Relaxed point defects in Zn2SiO4 (I-42d)

Each is one defect in a periodic cell, named by the atoms that it adds and removes. Nearby atoms may have rearranged, and its site needn't be the most stable one. Unless it was free, the lattice is the bulk crystal's, which may come from another functional.

Zn in place of one O atom (O31Si8Zn17, charge -2), loosely relaxed in r2SCAN+rVV10:
56
Lattice="0 6.9923 -6.423 6.9923 0 -6.423 -6.9923 0 -6.423" pbc="T T T"
O 0.118 5.55 -16.933
Si 0.03 6.882 -15.992
Zn -2.426 5.192 -15.243
O -1.349 6.817 -15.134
Si -0.155 3.383 -14.644
O -0.128 4.771 -13.807
O -0.196 2.089 -13.672
O -3.576 4.887 -13.706
Zn 2.034 5.904 -13.575
Si -3.497 3.52 -12.82
Zn 1.423 3.956 -12.391
O -2.093 6.854 -12.182
Zn -0.893 5.175 -12.037
Zn 5.873 5.233 -12.015
O 4.846 6.877 -11.967
Zn 1.218 1.779 -11.881
O -2.14 3.574 -11.91
Si -3.487 6.934 -11.336
O -0.079 1.212 -10.495
Zn -1.658 2.332 -10.469
O 3.519 1.296 -10.412
Zn -5.184 4.588 -10.38
O -3.551 5.595 -10.423
Zn 1.47 4.651 -10.295
O -3.371 1.392 -10.231
O -0.264 5.737 -10.227
O 3.251 5.692 -10.172
Zn -2.064 5.276 -9.166
O -5.741 3.296 -9.066
O 5.489 3.511 -9.133
O -1.208 3.484 -8.99
Zn 2.421 1.71 -8.848
O 1.394 0.026 -8.663
Zn -4.596 1.752 -8.743
O 1.465 3.422 -8.74
Si 0.034 3.457 -7.963
O -3.141 5.01 -7.64
O -3.208 2.203 -7.515
O 3.564 2.177 -7.318
Zn 1.716 5.863 -7.277
Zn -1.704 1.045 -7.248
O 0.052 4.857 -7.107
Zn 5.157 1.103 -7.017
O -0.091 2.128 -7.034
Si -3.461 3.658 -6.752
O -4.849 0.035 -5.799
O 2.22 0.261 -5.688
O -2.262 3.668 -5.588
Zn 1.107 1.796 -5.541
O 2.131 3.445 -5.507
Si 3.464 0.022 -4.675
Zn -1.889 2.376 -4.222
O -0.168 1.431 -4.128
Si -0.143 0.196 -3.074
O 1.276 0.164 -2.267
O -1.511 0.17 -2.22

Zn in place of one O atom (O31Si8Zn17, charge -4), loosely relaxed in r2SCAN+rVV10:
56
Lattice="0 6.9923 -6.423 6.9923 0 -6.423 -6.9923 0 -6.423" pbc="T T T"
O 0.068 5.646 -16.894
Zn -2.34 5.283 -15.099
Si -0.475 3.363 -14.666
O -0.705 4.799 -13.914
O -0.612 2.064 -13.693
O -3.563 4.871 -13.615
Zn 1.788 5.746 -13.626
Si -3.475 3.534 -12.694
Zn 1.796 3.679 -12.539
Zn 0.884 1.667 -12.211
O -5 6.931 -12.153
Zn 5.947 5.333 -12.063
Zn -0.375 4.511 -11.965
O 4.857 6.968 -11.87
O -2.163 3.568 -11.729
Si -3.618 6.957 -11.292
O -0.068 1.341 -10.533
Zn 1.849 4.498 -10.46
O 3.391 1.305 -10.352
O 0.075 5.688 -10.379
Zn -5.29 4.559 -10.265
O -3.646 5.615 -10.346
O -3.584 1.464 -10.233
Zn -1.841 2.244 -10.237
O 3.324 5.778 -10.048
Si 0.006 0.022 -9.593
O 5.213 3.424 -9.226
Zn -2.106 5.233 -9.231
O -6.084 3.248 -9.12
O -1.045 3.61 -9.112
O -1.393 0.062 -8.769
Zn 2.404 1.755 -8.771
O 1.58 3.504 -8.779
O 1.338 0.093 -8.64
Zn -4.865 2.037 -8.064
Si 0.143 3.542 -8.023
O -2.926 2.429 -7.738
O -2.703 5.179 -7.399
Zn 1.819 5.908 -7.387
Zn 4.924 0.815 -7.205
O 0.06 2.157 -7.163
O 3.487 2.153 -7.171
Zn -1.628 1.113 -7.148
O 0.163 4.913 -7.14
Si -3.082 3.739 -6.698
O -2.262 0.042 -5.725
O 2.204 0.114 -5.7
O -1.804 3.543 -5.65
Zn 1.214 1.782 -5.589
O 2.118 3.487 -5.426
Si 3.43 0.071 -4.618
O -0.134 1.339 -4.293
Zn -1.902 2.214 -4.268
Si -0.017 0.127 -3.226
O -1.454 0.075 -2.455
O 1.273 0.291 -2.232

Zn in place of one O atom (O31Si8Zn17, charge +3, atomic moments summing to 0.6 μB), relaxed in r2SCAN+rVV10:
56
Lattice="0 6.9923 -6.423 6.9923 0 -6.423 -6.9923 0 -6.423" pbc="T T T"
O 0.142 5.674 -17.043
Zn -2.26 5.177 -15.275
O -1.33 6.834 -15.206
Si 0.089 3.437 -14.459
Zn 1.839 5.943 -13.968
O -3.71 4.83 -13.867
O 3.385 4.787 -13.904
O -0.005 2.092 -13.54
O 0.24 4.77 -13.442
Zn -5.388 6.015 -13.297
O 2.085 6.795 -12.176
O 4.829 6.851 -12.229
Zn -1.212 5.229 -12.058
O -2.17 6.877 -12.132
Zn 5.892 5.25 -12.023
Zn 1.085 1.966 -11.927
O -2.227 3.607 -11.933
Zn 1.467 4.63 -11.704
Si 3.495 6.863 -11.313
O -0.217 1.43 -10.562
Zn -1.897 2.335 -10.492
Zn -5.259 4.538 -10.479
O 0.051 5.523 -10.539
O -3.508 1.24 -10.42
O 3.465 5.461 -10.423
O -3.668 5.697 -10.375
O 3.679 1.457 -10.333
Si -0.004 0.041 -9.726
Si 0.004 6.923 -9.658
Zn 2.056 4.982 -9.203
O 1.181 3.325 -8.97
O -5.567 3.363 -8.958
Zn -2.43 5.42 -8.962
O 1.364 0.192 -8.852
Zn -4.655 1.635 -8.879
Zn 2.444 1.809 -8.886
O 5.73 3.556 -8.946
O 1.404 6.861 -8.75
O -1.307 6.908 -8.707
O -1.614 3.524 -8.494
Si -0.02 3.405 -7.874
O -3.41 1.975 -7.406
O 3.582 2.115 -7.345
Zn -1.701 0.908 -7.24
Zn 5.277 1.134 -7.223
O -0.081 2.007 -7.061
Si -2.804 3.434 -7.145
O 0.136 4.815 -7.081
Si 3.432 3.478 -6.464
O -2.032 3.534 -5.727
O -4.882 0.316 -5.646
Zn 1.184 1.607 -5.622
O 2.078 3.36 -5.57
Si -3.508 0.104 -4.795
O 0.004 1.303 -4.101
Zn -1.633 2.42 -4.126

Zn in place of one O atom (O31Si8Zn17, charge -1, atomic moments summing to 0.7 μB), loosely relaxed in r2SCAN+rVV10:
56
Lattice="0 6.9923 -6.423 6.9923 0 -6.423 -6.9923 0 -6.423" pbc="T T T"
O 0.115 5.553 -16.94
Si -0.004 6.883 -16.004
Zn -2.486 5.193 -15.252
O -1.343 6.759 -15.089
Si -0.08 3.43 -14.552
O -3.595 4.885 -13.688
Zn 2.067 5.895 -13.736
O -0.144 2.12 -13.581
O 0.073 4.797 -13.643
Si -3.512 3.506 -12.819
Zn 1.527 3.923 -12.33
O -2.13 6.89 -12.181
Zn -1.03 5.221 -12.062
Zn 5.886 5.251 -12.024
O 4.802 6.849 -12.034
Zn 1.065 1.767 -11.859
O -2.153 3.584 -11.905
Si 3.422 6.95 -11.163
O -0.196 1.207 -10.498
O 3.555 1.37 -10.407
Zn -1.761 2.347 -10.422
Zn -5.19 4.585 -10.413
O -3.578 5.652 -10.412
O -3.446 1.347 -10.312
O -0.219 5.743 -10.337
Zn 1.457 4.562 -10.23
O 3.246 5.634 -10.218
Zn -2.065 5.295 -9.187
O -5.697 3.347 -9.009
O -1.205 3.517 -8.986
O 5.551 3.559 -9.011
Zn -4.603 1.745 -8.785
Zn 2.447 1.723 -8.85
O 1.378 0.064 -8.714
O 1.471 3.398 -8.678
Si 0.025 3.457 -7.935
O -3.176 5.003 -7.671
O -3.212 2.2 -7.552
Zn -1.713 1.043 -7.257
O 3.574 2.149 -7.296
Zn 1.713 5.894 -7.239
Zn 5.193 1.099 -7.05
O 0.057 4.872 -7.107
O -0.114 2.117 -7.03
Si -3.399 3.643 -6.762
O -4.876 0.115 -5.781
O 2.133 0.106 -5.735
Zn 1.127 1.741 -5.589
O -2.185 3.64 -5.623
O 2.124 3.41 -5.499
Si -3.511 0.01 -4.894
Zn -1.819 2.44 -4.154
O -0.121 1.457 -4.122
Si -0.099 0.176 -3.124
O 1.297 0.142 -2.282
O -1.454 0.148 -2.244

Zn in place of one O atom (O31Si8Zn17, charge -3, atomic moments summing to 0.6 μB), loosely relaxed in r2SCAN+rVV10:
56
Lattice="0 6.9923 -6.423 6.9923 0 -6.423 -6.9923 0 -6.423" pbc="T T T"
O 0.097 5.605 -16.868
Si 0.015 6.948 -15.947
O -1.41 6.971 -15.172
Zn -2.319 5.19 -15.116
Si -0.326 3.362 -14.677
O -0.623 4.772 -13.914
O -0.412 2.029 -13.747
O -3.533 4.899 -13.602
Zn 1.903 5.751 -13.524
Si -3.467 3.541 -12.706
Zn 1.741 3.72 -12.341
Zn 0.917 1.686 -12.121
Zn -0.408 4.541 -11.973
Zn 5.919 5.269 -11.964
O 4.864 6.916 -11.945
O -2.153 3.542 -11.744
O -0.06 1.278 -10.458
O -3.628 5.644 -10.436
O -0.104 5.736 -10.374
O 3.346 1.347 -10.313
Zn -1.747 2.261 -10.273
Zn -5.237 4.59 -10.316
Zn 1.675 4.669 -10.309
O -3.493 1.424 -10.246
O 3.357 5.739 -10.09
O 5.401 3.421 -9.292
Zn -2.101 5.271 -9.289
O -5.842 3.337 -8.987
O -1.108 3.603 -9.042
Zn 2.339 1.754 -8.744
O 1.527 3.533 -8.706
O 1.343 0.033 -8.569
Zn -4.658 1.819 -8.641
Si 0.082 3.546 -7.96
O -3.044 2.337 -7.749
O -3.034 5.103 -7.612
Zn 1.783 5.858 -7.318
Zn 4.996 0.937 -7.176
Zn -1.66 1.088 -7.196
O 3.526 2.194 -7.22
O 0.002 2.153 -7.12
O 0.087 4.925 -7.084
Si -3.245 3.688 -6.799
O -4.965 0.022 -5.788
O 2.22 0.169 -5.681
O -1.977 3.582 -5.726
O -2.212 0.191 -5.642
Zn 1.171 1.775 -5.595
O 2.125 3.463 -5.441
Si -3.617 0.04 -4.872
Si 3.471 0.03 -4.655
Zn -1.94 2.227 -4.328
O -0.089 1.442 -4.176
Si -0.083 0.164 -3.186
O -1.498 0.112 -2.395
O 1.276 0.182 -2.265

Zn in place of one Si atom (O32Si7Zn17, charge -2), relaxed in r2SCAN+rVV10:
56
Lattice="0 6.9923 -6.423 6.9923 0 -6.423 -6.9923 0 -6.423" pbc="T T T"
O 0.004 5.316 -16.996
Zn -2.353 5.254 -15.26
O -1.675 6.985 -15.112
Si 0.01 3.483 -14.468
O -3.591 4.848 -13.751
O 3.439 4.855 -13.737
O -0.064 2.096 -13.603
Zn 1.757 5.887 -13.632
O 0.094 4.823 -13.531
Si -3.496 3.497 -12.845
O 4.825 6.9 -12.163
Zn 1.107 1.759 -12.059
Zn -1.118 5.239 -12.055
Zn 5.887 5.235 -12.059
O -2.097 6.926 -12.09
O 2.138 3.441 -11.954
O -2.143 3.593 -11.94
Si 3.487 6.982 -11.225
O -0.007 1.676 -10.577
O 0.074 5.63 -10.535
O -3.452 1.392 -10.387
O 3.603 1.388 -10.353
Zn -1.738 2.355 -10.43
Zn -5.255 4.64 -10.43
Zn 1.729 4.579 -10.436
O -3.54 5.602 -10.386
O 3.39 5.606 -10.352
Zn 0 0.001 -9.635
O -5.606 3.39 -8.918
O 1.392 3.454 -8.882
O 5.599 3.538 -8.882
O -1.387 3.604 -8.917
Zn -4.577 1.728 -8.832
Zn 2.356 1.739 -8.837
Zn -2.414 5.266 -8.831
O 1.672 0.011 -8.688
O -1.363 6.92 -8.734
Si -0.011 3.509 -8.043
O -3.44 2.138 -7.313
O 3.591 2.144 -7.326
Zn -1.756 1.107 -7.209
Zn 5.24 1.121 -7.215
O 0.066 4.897 -7.179
Zn 1.754 5.873 -7.216
O -0.093 2.171 -7.106
Si -3.496 3.497 -6.423
O -4.824 0.093 -5.738
O 2.098 0.066 -5.665
Zn 1.121 1.754 -5.631
O 2.144 3.403 -5.517
O -2.137 3.553 -5.532
Si -3.484 0.011 -4.802
O -0.073 1.362 -4.112
Zn -1.727 2.415 -4.016
Si 0 0 -3.211
O 1.364 0.074 -2.312

Zn in place of one Si atom (O32Si7Zn17, charge -1, atomic moments summing to 0.9 μB), relaxed in r2SCAN+rVV10:
56
Lattice="0 6.9923 -6.423 6.9923 0 -6.423 -6.9923 0 -6.423" pbc="T T T"
O 0.067 5.37 -17.01
Zn -2.409 5.229 -15.258
O -1.631 6.939 -15.12
Si 0.007 3.494 -14.46
O -3.615 4.846 -13.752
O 3.435 4.858 -13.738
O -0.079 2.126 -13.564
Zn 1.764 5.882 -13.644
O 0.097 4.852 -13.549
Si -3.496 3.497 -12.845
Zn -1.104 5.25 -12.058
O -2.121 6.913 -12.133
O 4.847 6.893 -12.14
Zn 1.112 1.77 -12.049
O 2.137 3.437 -11.952
Zn 5.882 5.227 -12.047
O -2.146 3.613 -11.939
Si 3.488 6.985 -11.232
O -0.069 1.621 -10.593
O 0.077 5.635 -10.539
O -3.443 1.38 -10.371
O 3.612 1.382 -10.356
Zn -1.772 2.406 -10.426
Zn -5.221 4.587 -10.427
Zn 1.724 4.584 -10.436
O -3.552 5.616 -10.369
O 3.381 5.612 -10.356
Zn 0.001 0.001 -9.636
O -5.608 3.386 -8.909
O 1.373 3.428 -8.907
O -1.384 3.607 -8.909
O 5.618 3.563 -8.906
Zn -4.584 1.724 -8.827
Zn 2.411 1.764 -8.836
Zn -2.408 5.27 -8.828
O 1.627 0.057 -8.691
O -1.357 6.916 -8.723
Si -0.008 3.5 -8.036
O -3.432 2.136 -7.316
O 3.614 2.147 -7.328
Zn -1.762 1.109 -7.223
Zn 5.253 1.104 -7.201
Zn 1.74 5.89 -7.201
O -0.096 2.141 -7.126
O 0.08 4.868 -7.14
Si -3.494 3.497 -6.422
O -4.846 0.102 -5.717
O 2.122 0.08 -5.709
Zn 1.105 1.743 -5.634
O 2.145 3.382 -5.517
O -2.133 3.556 -5.529
Si -3.487 0.009 -4.81
O -0.076 1.357 -4.116
Zn -1.722 2.409 -4.014
Si 0.001 0 -3.207
O 1.358 0.077 -2.3

Si in place of one O atom (O31Si9Zn16, charge +2), loosely relaxed in r2SCAN+rVV10:
56
Lattice="0 6.9923 -6.423 6.9923 0 -6.423 -6.9923 0 -6.423" pbc="T T T"
O 0.124 5.643 -16.97
Si -0.018 6.926 -15.955
Zn -2.455 5.17 -15.301
O -1.29 6.695 -14.989
Si 0.113 3.507 -14.55
O 3.586 4.975 -13.883
O -3.512 4.879 -13.725
Zn 2.008 6.074 -13.738
O 0.411 4.759 -13.411
O 0.345 2.373 -13.287
Si -3.463 3.498 -12.869
Si 1.292 3.574 -12.359
Zn 0.521 0.834 -12.104
O 4.881 6.867 -12.051
O -2.122 6.975 -12.131
O -2.057 3.552 -12.011
Zn 5.85 5.15 -11.978
Zn -1.182 5.295 -11.994
Si 3.48 6.969 -11.167
O 3.453 1.457 -10.465
Zn -5.179 4.634 -10.518
O -0.044 5.796 -10.498
O -0.193 1.296 -10.431
Zn -1.78 2.451 -10.404
O -3.569 5.708 -10.374
O -3.357 1.329 -10.29
Zn 1.523 4.621 -10.333
O 3.277 5.607 -10.285
O -5.567 3.414 -9.036
O -1.284 3.645 -8.976
Zn -2.26 5.304 -9.005
Zn 2.316 1.854 -8.945
Zn -4.551 1.725 -8.834
O 5.681 3.537 -8.841
O 1.382 0.144 -8.734
O 1.409 3.542 -8.748
Si -0.019 3.546 -7.955
O -3.244 2.174 -7.504
O 3.532 2.176 -7.409
Zn 1.784 5.772 -7.386
Zn 4.861 0.899 -7.227
Zn -1.694 1.073 -7.239
O -0.109 2.177 -7.085
O 0.034 4.924 -7.068
Si -3.462 3.538 -6.654
O -4.83 0.007 -5.873
O 2.176 0.138 -5.715
Zn 1.109 1.786 -5.612
O 2.194 3.402 -5.523
O -2.297 3.618 -5.493
Si -3.526 0.055 -4.887
O -0.096 1.515 -4.093
Zn -1.823 2.405 -4.052
Si -0.045 0.161 -3.194
O -1.411 0.086 -2.3
O 1.278 0.183 -2.241

Si in place of one O atom (O31Si9Zn16, charge +4), loosely relaxed in r2SCAN+rVV10:
56
Lattice="0 6.9923 -6.423 6.9923 0 -6.423 -6.9923 0 -6.423" pbc="T T T"
O 0.103 5.688 -17.053
Zn -2.142 5.225 -15.16
O -1.308 6.914 -15.205
Si 0.098 3.408 -14.423
Zn 1.891 5.867 -14.156
O 3.405 4.758 -13.972
O -3.653 4.847 -13.812
O 0.025 2.073 -13.51
O 0.251 4.789 -13.371
Zn -5.441 6.159 -13.301
O 4.728 6.781 -12.324
O 1.992 6.27 -12.099
Zn 5.873 5.232 -12.044
O -2.231 3.509 -11.936
Zn 1.097 2.247 -11.807
Si 1.07 4.79 -11.82
Zn -1.712 5.288 -11.839
Si 3.46 6.681 -11.331
O -0.037 5.546 -10.723
O -0.253 1.463 -10.587
Zn -2.013 2.167 -10.526
Zn -5.273 4.61 -10.475
O -3.628 5.763 -10.448
O 3.642 1.561 -10.282
O 3.659 5.429 -10.312
Si -0.012 0.078 -9.768
Si 0.014 6.92 -9.706
Zn 2.235 4.916 -9.171
O 1.183 3.382 -9.004
Zn -2.433 5.437 -8.961
O 1.377 0.193 -8.91
Zn -4.679 1.622 -8.921
O -5.567 3.405 -8.943
O 5.737 3.549 -8.883
O 1.423 6.783 -8.851
Zn 2.391 1.846 -8.846
O -1.283 6.898 -8.753
O -1.575 3.534 -8.511
Si 0.009 3.458 -7.882
O -3.38 1.956 -7.518
O 3.519 2.062 -7.293
Zn -1.602 0.972 -7.227
Zn 5.285 1.133 -7.226
Si -2.783 3.409 -7.207
O 0.032 2.042 -7.08
O 0.159 4.864 -7.081
Si 3.412 3.459 -6.462
O -2.016 3.489 -5.783
O -2.22 0.065 -5.691
O -4.96 0.465 -5.617
Zn 1.192 1.745 -5.548
O 2.079 3.445 -5.542
Si -3.579 0.257 -4.789
O 3.258 1.163 -4.204
O 0.01 1.31 -4.12
Zn -1.652 2.479 -4.106

Si in place of one O atom (O31Si9Zn16, charge -2), loosely relaxed in r2SCAN+rVV10:
56
Lattice="0 6.9923 -6.423 6.9923 0 -6.423 -6.9923 0 -6.423" pbc="T T T"
O 0.098 5.623 -16.903
Si 0.041 6.976 -15.987
Zn -2.259 5.248 -15.11
Si -0.241 3.408 -14.583
O -0.526 4.889 -13.916
O 3.778 5.012 -13.95
O -0.362 2.031 -13.715
O -3.571 4.864 -13.685
Zn 1.811 5.725 -13.533
Si -3.505 3.508 -12.786
Zn 0.983 1.667 -12.205
Si 1.653 3.783 -12.166
O -2.126 6.86 -12.153
Zn -0.901 5.158 -12.037
Zn 5.906 5.29 -11.996
O 4.871 6.939 -11.987
O -2.153 3.576 -11.868
Si -3.533 6.949 -11.325
O 0.022 1.3 -10.516
O 3.5 1.302 -10.397
Zn -1.646 2.316 -10.442
Zn -5.263 4.572 -10.376
O -3.624 5.604 -10.412
O -0.017 5.685 -10.384
O -3.434 1.5 -10.311
Zn 1.828 4.683 -10.179
O 3.422 5.833 -10.04
O 5.448 3.451 -9.161
Zn -2.204 5.216 -9.124
O -5.797 3.36 -8.971
O -1.209 3.545 -8.995
Zn 2.376 1.722 -8.857
O -1.378 0.053 -8.785
Zn -4.609 1.82 -8.76
O 1.475 3.447 -8.698
O 1.369 0.02 -8.598
Si 0.034 3.502 -7.955
O -3.211 2.223 -7.505
O 3.499 2.147 -7.275
Zn 1.76 5.852 -7.321
Zn 5.025 0.982 -7.207
Zn -1.695 1.079 -7.186
O -0.062 2.137 -7.072
O 0.062 4.907 -7.111
Si -3.335 3.632 -6.635
O -4.873 0.049 -5.828
O 2.206 0.128 -5.665
O -2.001 3.596 -5.654
Zn 1.158 1.742 -5.607
O 2.107 3.44 -5.487
Si 3.497 0.069 -4.673
O -0.12 1.38 -4.182
Zn -1.852 2.322 -4.215
Si -0.067 0.108 -3.176
O -1.463 0.004 -2.35
O 1.292 0.19 -2.264

Si in place of one O atom (O31Si9Zn16, charge +3, atomic moments summing to 0.6 μB), relaxed in r2SCAN+rVV10:
56
Lattice="0 6.9923 -6.423 6.9923 0 -6.423 -6.9923 0 -6.423" pbc="T T T"
O 0.068 5.68 -16.928
Si -0.009 6.961 -15.882
Zn -2.384 5.182 -15.263
O -1.257 6.708 -14.887
Si 0.108 3.431 -14.548
O -3.535 4.886 -13.753
O 3.492 4.936 -13.78
Zn 1.913 6.057 -13.628
O 0.349 2.276 -13.288
O 0.424 4.63 -13.345
Si -3.477 3.513 -12.873
Si 1.19 3.426 -12.299
O 5.049 6.984 -12.179
Zn 0.184 0.614 -12.106
O -2.053 3.566 -12.04
Zn 5.856 5.115 -11.96
Zn -1.289 5.343 -12.01
O 0.065 5.753 -10.676
Zn -5.242 4.634 -10.506
O 3.425 1.479 -10.416
Zn -1.703 2.536 -10.401
O 3.529 5.619 -10.418
O -3.642 5.726 -10.369
O -3.218 1.34 -10.271
O -0.143 1.343 -10.348
Zn 1.752 4.875 -10.234
O -5.572 3.367 -9.033
Zn -2.406 5.305 -8.962
Zn -4.525 1.691 -8.896
Zn 2.228 1.872 -8.943
O 1.359 3.594 -8.875
O -1.347 3.711 -8.923
O 5.668 3.477 -8.815
O -1.34 6.973 -8.792
O 1.402 0.111 -8.674
Si -0.018 3.604 -7.985
Zn 4.831 0.956 -7.45
O -3.351 2.149 -7.425
O 3.477 2.195 -7.421
Zn 1.8 5.851 -7.321
Zn -1.699 1.13 -7.192
O -0.078 2.208 -7.141
O 0.069 4.944 -7.044
Si -3.437 3.51 -6.575
O -4.973 0.078 -5.804
O -2.227 0.016 -5.703
O 2.292 0.189 -5.701
Zn 1.133 1.797 -5.655
O 2.198 3.417 -5.505
O -2.247 3.561 -5.478
Si -3.631 0.094 -4.865
Si 3.65 0.053 -4.81
O -0.083 1.469 -4.151
Zn -1.816 2.336 -4.02
Si 0.002 0.087 -3.302
O 1.375 0.065 -2.404

Si in place of one O atom (O31Si9Zn16, charge +5, atomic moments summing to 0.6 μB), loosely relaxed in r2SCAN+rVV10:
56
Lattice="0 6.9923 -6.423 6.9923 0 -6.423 -6.9923 0 -6.423" pbc="T T T"
O 0.073 5.662 -17.019
Zn -2.209 5.194 -15.205
O -1.322 6.844 -15.108
Si 0.148 3.448 -14.411
Zn 2.02 5.827 -14.295
O 3.471 4.798 -13.799
O 0.031 2.068 -13.572
Zn -5.321 5.924 -13.393
O 0.365 4.771 -13.287
O 4.805 6.87 -12.306
O 2.016 6.59 -12.159
Zn 0.875 1.622 -11.969
O -2.215 3.467 -12.008
Zn 5.872 5.244 -12.048
Si 1.103 5.201 -11.854
Zn -1.761 5.234 -11.765
Si 3.528 6.832 -11.329
O -0.043 5.686 -10.752
O -3.638 1.253 -10.537
O -0.295 1.418 -10.502
Zn -5.269 4.616 -10.507
Zn -1.987 2.305 -10.424
O 3.632 5.492 -10.399
O 3.576 1.569 -10.325
O -3.559 5.719 -10.348
Si -0.06 0.019 -9.689
Zn 2.186 4.885 -9.354
O 1.109 3.393 -9.098
O 1.365 0.171 -8.908
Zn -4.66 1.645 -8.89
Zn 2.318 1.861 -8.89
O -5.497 3.488 -8.894
O 1.437 6.793 -8.855
O 5.769 3.574 -8.839
Zn -2.355 5.429 -8.846
O -1.302 6.969 -8.768
O -1.646 3.493 -8.53
Si -0.033 3.439 -7.935
O 3.306 4.772 -7.478
O -3.439 1.954 -7.404
Zn 5.228 1.187 -7.28
O 3.452 2.023 -7.327
Zn -1.653 0.952 -7.182
O 0.003 2.022 -7.148
Si -2.793 3.386 -7.119
O 0.09 4.852 -7.147
Si 3.399 3.419 -6.501
O -1.956 3.463 -5.743
O -2.169 0.033 -5.622
O -4.894 0.19 -5.64
Zn 1.139 1.758 -5.608
O 2.07 3.456 -5.574
Si -3.539 0.193 -4.743
O 0.053 1.421 -4.063
Zn -1.676 2.479 -4.057
Si 0.024 0.032 -3.245

Si in place of one O atom (O31Si9Zn16, charge -1, atomic moments summing to 0.5 μB), loosely relaxed in r2SCAN+rVV10:
56
Lattice="0 6.9923 -6.423 6.9923 0 -6.423 -6.9923 0 -6.423" pbc="T T T"
O 0.121 5.581 -16.895
Si 0.031 6.922 -15.967
Zn -2.365 5.241 -15.176
O -1.321 6.861 -15.072
Si -0.104 3.414 -14.535
O 3.61 4.939 -14.005
O -0.289 2.014 -13.726
O -0.041 4.818 -13.673
O -3.564 4.883 -13.692
Zn 1.822 5.753 -13.559
Si -3.52 3.506 -12.818
O -2.142 6.9 -12.166
Zn 0.894 1.568 -12.149
Zn -1.064 5.218 -12.055
O 4.83 6.893 -12.086
Si 1.767 3.563 -11.963
Zn 5.931 5.296 -11.985
O -2.145 3.564 -11.93
Si -3.533 6.985 -11.314
O -0.128 1.232 -10.495
O -0.1 5.742 -10.452
O 3.528 1.347 -10.396
O -3.42 1.461 -10.36
Zn -1.69 2.375 -10.434
Zn -5.21 4.568 -10.373
O -3.593 5.625 -10.42
Zn 1.678 4.851 -10.176
O 3.404 5.806 -10.128
Zn -2.229 5.258 -9.079
O -5.692 3.337 -8.952
O -1.241 3.582 -8.986
O 5.553 3.575 -9.05
Zn 2.343 1.77 -8.895
Zn -4.58 1.739 -8.799
O 1.451 3.504 -8.736
O 1.392 0.047 -8.644
Si 0.022 3.526 -7.966
O -3.199 2.185 -7.539
O 3.488 2.161 -7.321
Zn 1.746 5.855 -7.297
Zn 5.04 1.044 -7.217
Zn -1.665 1.087 -7.197
O -0.049 2.149 -7.1
O 0.047 4.925 -7.117
Si -3.336 3.576 -6.664
O -4.886 0.031 -5.801
O 2.146 0.099 -5.686
O -2.011 3.613 -5.671
Zn 1.131 1.751 -5.604
O 2.109 3.438 -5.502
Si 3.485 0.05 -4.748
O -0.138 1.453 -4.144
Zn -1.851 2.431 -4.138
Si -0.103 0.14 -3.189
O -1.475 0.027 -2.334
O 1.294 0.13 -2.323

Si in place of one Zn atom (O32Si9Zn15, charge +2), relaxed in r2SCAN+rVV10:
56
Lattice="0 6.9923 -6.423 6.9923 0 -6.423 -6.9923 0 -6.423" pbc="T T T"
O 0.171 5.648 -17.049
Zn -2.339 5.244 -15.259
O -1.305 6.968 -15.31
Si 0.09 3.495 -14.372
O -3.57 4.885 -13.752
O 3.335 4.787 -13.725
Zn 1.764 5.966 -13.671
O 0.174 4.841 -13.474
O 0.114 2.1 -13.33
Si -3.452 3.516 -12.843
O -2.208 6.909 -12.221
Zn 5.894 5.186 -12.066
O 4.915 6.875 -12.139
Si 1.119 1.748 -12.049
O -2.076 3.614 -11.96
Zn -1.096 5.302 -12.036
O 2.065 3.116 -11.926
Si 3.539 6.974 -11.255
O 0.111 1.398 -10.768
O 0.117 5.638 -10.552
O -3.331 1.341 -10.353
Zn -1.756 2.452 -10.44
Zn -5.23 4.525 -10.432
Zn 1.763 4.623 -10.394
O -3.656 5.702 -10.376
O 3.619 1.405 -10.315
O 3.423 5.604 -10.345
Si 0.087 0.001 -9.727
O 1.349 3.384 -8.969
Zn -4.534 1.71 -8.894
O -5.605 3.348 -8.906
O -1.357 3.602 -8.945
O 1.389 0.149 -8.775
Zn 2.458 1.789 -8.785
O 5.691 3.522 -8.79
Zn -2.454 5.244 -8.838
O -1.357 6.887 -8.731
Si 0.006 3.496 -8.034
O -3.376 2.091 -7.361
Zn -1.698 1.079 -7.29
O 3.661 2.158 -7.325
Zn 1.761 5.865 -7.287
Zn 5.232 1.043 -7.235
O -0.084 2.144 -7.122
O 0.116 4.85 -7.125
Si -3.494 3.416 -6.441
O 2.186 0.108 -5.738
O -4.926 0.38 -5.748
Zn 1.12 1.749 -5.625
O 2.185 3.39 -5.517
O -2.21 3.579 -5.46
Si -3.49 0.08 -4.815
O -0.087 1.351 -4.133
Zn -1.698 2.42 -3.964
Si 0.005 0 -3.22
O 1.348 0.115 -2.286
